Relaxed structures: Hf6C

In Hf6C, one C atom in 4 was replaced by B, Si or Ge. All runs used one cell of 28 atoms, in which the atoms and the lattice relaxed.

B substituting for C in Hf6C (P-31m), 1 in 4, relaxed in r2SCAN:
{"group": "C2/m", "cell": {"a": 11.854, "b": 9.713, "c": 11.212, "beta": 118.21}, "sites": [["B", "2a", 0, 0, 0], ["C", "2c", 0, 0, 0.5], ["C", "4i", 0.0013, 0.5, 0.2503], ["Hf", "4i", 0.1258, 0.5, 0.9759], ["Hf", "4i", 0.127, 0, 0.7269], ["Hf", "4i", 0.1272, 0.5, 0.4762], ["Hf", "4i", 0.1319, 0, 0.2321], ["Hf", "8j", 0.1253, 0.3367, 0.7312], ["Hf", "8j", 0.1272, 0.1629, 0.4822], ["Hf", "8j", 0.1283, 0.3368, 0.2323], ["Hf", "8j", 0.1309, 0.166, 0.9827]]}

B substituting for C in Hf6C (P-31m), 1 in 4, relaxed in PBEsol:
{"group": "C2/m", "cell": {"a": 11.744, "b": 9.604, "c": 11.086, "beta": 118.15}, "sites": [["B", "2a", 0, 0, 0], ["C", "2c", 0, 0, 0.5], ["C", "4i", 0.0012, 0.5, 0.25], ["Hf", "4i", 0.1261, 0.5, 0.9767], ["Hf", "4i", 0.1271, 0.5, 0.4765], ["Hf", "4i", 0.1271, 0, 0.7276], ["Hf", "4i", 0.1323, 0, 0.2331], ["Hf", "8j", 0.1255, 0.3363, 0.731], ["Hf", "8j", 0.1274, 0.1634, 0.482], ["Hf", "8j", 0.1284, 0.3362, 0.232], ["Hf", "8j", 0.1313, 0.1666, 0.9825]]}

Si substituting for C in Hf6C (P-31m), 1 in 4, relaxed in r2SCAN:
{"group": "C2/m", "cell": {"a": 11.991, "b": 9.756, "c": 11.242, "beta": 117.95}, "sites": [["C", "2c", 0, 0, 0.5], ["C", "4i", 0.0022, 0.5, 0.2496], ["Hf", "4i", 0.1258, 0.5, 0.4723], ["Hf", "4i", 0.1261, 0, 0.7277], ["Hf", "4i", 0.1276, 0.5, 0.9758], ["Hf", "4i", 0.1461, 0, 0.2509], ["Hf", "8j", 0.1248, 0.3364, 0.7305], ["Hf", "8j", 0.1289, 0.3365, 0.2312], ["Hf", "8j", 0.129, 0.1622, 0.4848], ["Hf", "8j", 0.1401, 0.177, 0.9833], ["Si", "2a", 0, 0, 0]]}

Si substituting for C in Hf6C (P-31m), 1 in 4, relaxed in PBEsol:
{"group": "C2/m", "cell": {"a": 11.882, "b": 9.654, "c": 11.12, "beta": 117.9}, "sites": [["C", "2c", 0, 0, 0.5], ["C", "4i", 0.0015, 0.5, 0.2488], ["Hf", "4i", 0.1249, 0.5, 0.4721], ["Hf", "4i", 0.1251, 0, 0.728], ["Hf", "4i", 0.1282, 0.5, 0.9768], ["Hf", "4i", 0.1469, 0, 0.2527], ["Hf", "8j", 0.1245, 0.3359, 0.7301], ["Hf", "8j", 0.1285, 0.3361, 0.2306], ["Hf", "8j", 0.1288, 0.1625, 0.4845], ["Hf", "8j", 0.1399, 0.1787, 0.9827], ["Si", "2a", 0, 0, 0]]}

Ge substituting for C in Hf6C (P-31m), 1 in 4, relaxed in r2SCAN:
{"group": "C2", "cell": {"a": 12.06, "b": 9.733, "c": 11.259, "beta": 118.44}, "sites": [["C", "2b", 0, 0.0005, 0.5], ["C", "4c", 0.002, 0.5006, 0.249], ["Ge", "2a", 0, 0.9547, 0], ["Hf", "4c", 0.1189, 0.6709, 0.2243], ["Hf", "4c", 0.1232, 0.1654, 0.9835], ["Hf", "4c", 0.1242, 0.3392, 0.7299], ["Hf", "4c", 0.1253, 0.664, 0.7297], ["Hf", "4c", 0.1256, 0.5053, 0.4717], ["Hf", "4c", 0.1276, 0.5038, 0.9771], ["Hf", "4c", 0.1276, 0.0064, 0.7281], ["Hf", "4c", 0.1286, 0.1658, 0.4871], ["Hf", "4c", 0.129, 0.841, 0.4832], ["Hf", "4c", 0.1335, 0.3416, 0.2327], ["Hf", "4c", 0.1446, 0.0123, 0.2535], ["Hf", "4c", 0.1613, 0.8165, 0.9793]]}

Ge substituting for C in Hf6C (P-31m), 1 in 4, relaxed in PBEsol:
{"group": "C2", "cell": {"a": 11.986, "b": 9.6, "c": 11.146, "beta": 118.78}, "sites": [["C", "2a", 0, 0.0009, 0], ["C", "4c", 0.0017, 0.5008, 0.7485], ["Ge", "2b", 0, 0.9323, 0.5], ["Hf", "4c", 0.1145, 0.6748, 0.7208], ["Hf", "4c", 0.1179, 0.157, 0.483], ["Hf", "4c", 0.1244, 0.3395, 0.2306], ["Hf", "4c", 0.1253, 0.6627, 0.2268], ["Hf", "4c", 0.1254, 0.5062, 0.9725], ["Hf", "4c", 0.127, 0.5051, 0.4787], ["Hf", "4c", 0.1278, 0.0094, 0.2286], ["Hf", "4c", 0.1282, 0.1679, 0.9877], ["Hf", "4c", 0.1285, 0.8417, 0.9818], ["Hf", "4c", 0.1331, 0.3429, 0.731], ["Hf", "4c", 0.1409, 0.0149, 0.7534], ["Hf", "4c", 0.169, 0.8139, 0.4744]]}
